Relaxed surfaces of ScTa5C6 (C2/m)

Miller indices refer to the conventional cell with roughly a = 5.5 Å, b = 9.5 Å, c = 5.5 Å, beta = 109.5°. A slab's termination, or an adsorbate's site, needn't be the most stable one. Unless it was free, the lattice is the bulk crystal's, which may come from another functional.

A (10-1) slab (30 C, 5 Sc and 25 Ta atoms), relaxed in r2SCAN:
60
Lattice="6.3341 0 0 0 9.4936 0 0 0 23.8888" pbc="T T F"
C 3.161 0 7.424
C 6.331 0 7.41
C 3.206 3.13 7.445
Sc 1.58 4.747 7.398
C 3.206 6.364 7.445
C 6.296 3.123 7.457
C 6.296 6.371 7.457
Ta 1.581 1.563 7.621
Ta 4.754 1.57 7.628
Ta 4.736 4.747 7.583
Ta 1.581 7.931 7.621
Ta 4.754 7.924 7.628
C 4.733 4.747 9.647
Ta 0.018 0 9.722
C 1.564 1.597 9.699
C 4.772 1.603 9.691
Ta 3.116 3.192 9.745
C 1.587 4.747 9.674
Ta 3.116 6.301 9.745
C 1.564 7.896 9.699
C 4.772 7.891 9.691
Sc 3.164 0 9.764
Ta 0.035 3.228 9.754
Ta 0.035 6.266 9.754
C 6.307 0 11.932
Ta 1.577 1.548 11.944
Ta 4.744 1.57 11.944
C 0.008 3.148 11.933
Ta 1.577 4.747 11.944
Sc 4.744 4.747 11.944
C 0.008 6.346 11.933
Ta 1.577 7.946 11.944
Ta 4.744 7.924 11.944
C 3.181 0 11.957
C 3.146 3.148 11.956
C 3.146 6.346 11.956
Sc 6.325 0 14.125
Ta 0.038 3.192 14.144
Ta 3.119 3.228 14.135
Ta 0.038 6.301 14.144
Ta 3.119 6.266 14.135
Ta 3.136 0 14.167
C 1.591 1.597 14.19
C 4.716 1.603 14.197
C 1.567 4.747 14.215
C 4.755 4.747 14.242
C 1.591 7.896 14.19
C 4.716 7.891 14.197
Ta 1.573 1.563 16.268
Ta 4.735 1.57 16.261
Ta 4.753 4.747 16.306
Ta 1.573 7.931 16.268
Ta 4.735 7.924 16.261
C 3.192 3.123 16.432
C 6.282 3.13 16.444
C 3.192 6.371 16.432
C 6.282 6.364 16.444
C 3.157 0 16.479
C 6.327 0 16.465
Sc 1.575 4.747 16.49

A (131) slab (30 C, 5 Sc and 25 Ta atoms), relaxed in r2SCAN:
60
Lattice="7.0807 0 0 2.8395 8.497 0 0 0 23.9138" pbc="T T F"
C 0 0 7.419
Sc 6.376 4.955 7.381
C 7.088 7.129 7.446
C 2.852 1.412 7.467
C 5.651 2.788 7.464
C 1.472 4.227 7.453
C 4.209 5.672 7.465
Ta 4.951 0.709 7.634
Ta 0.716 2.113 7.637
Ta 3.552 3.534 7.602
Ta 2.131 6.377 7.637
Ta 4.967 7.787 7.639
C 4.92 0.717 9.69
C 0.715 2.122 9.699
C 3.544 3.534 9.66
C 6.377 4.958 9.706
Ta 4.304 5.648 9.747
C 2.142 6.352 9.708
Ta 7.079 6.992 9.731
C 4.988 7.787 9.711
Ta 2.808 1.427 9.765
Ta 5.721 2.894 9.757
Ta 8.436 4.272 9.757
Sc 9.912 8.486 9.771
Ta 0.736 2.132 11.866
C 8.483 4.254 11.949
Ta 9.195 6.366 11.909
C 7.085 7.085 11.928
Ta 4.977 0.717 12.005
C 2.847 1.404 11.959
C 5.689 2.828 11.965
Sc 3.546 3.541 11.957
Ta 6.355 4.951 12.048
C 4.244 5.678 11.955
Ta 4.965 7.79 11.957
C 2.846 8.494 11.985
Ta 4.283 5.656 14.149
Sc 7.1 7.093 14.143
Ta 7.093 0.091 14.183
C 4.949 0.73 14.206
Ta 2.787 1.435 14.167
C 0.714 2.124 14.208
Ta 5.736 2.811 14.157
Ta 8.45 4.189 14.157
C 6.376 4.961 14.215
C 2.171 6.366 14.224
C 4.942 7.793 14.203
C 3.548 3.548 14.254
Ta 4.96 0.705 16.277
Ta 3.539 3.548 16.312
Ta 6.375 4.97 16.277
Ta 2.141 6.373 16.279
Ta 4.964 7.792 16.275
C 2.883 1.411 16.449
C 1.44 4.294 16.45
C 4.239 5.67 16.447
Sc 0.715 2.128 16.533
C 5.62 2.855 16.461
C 7.092 7.082 16.495
C 2.842 8.451 16.468
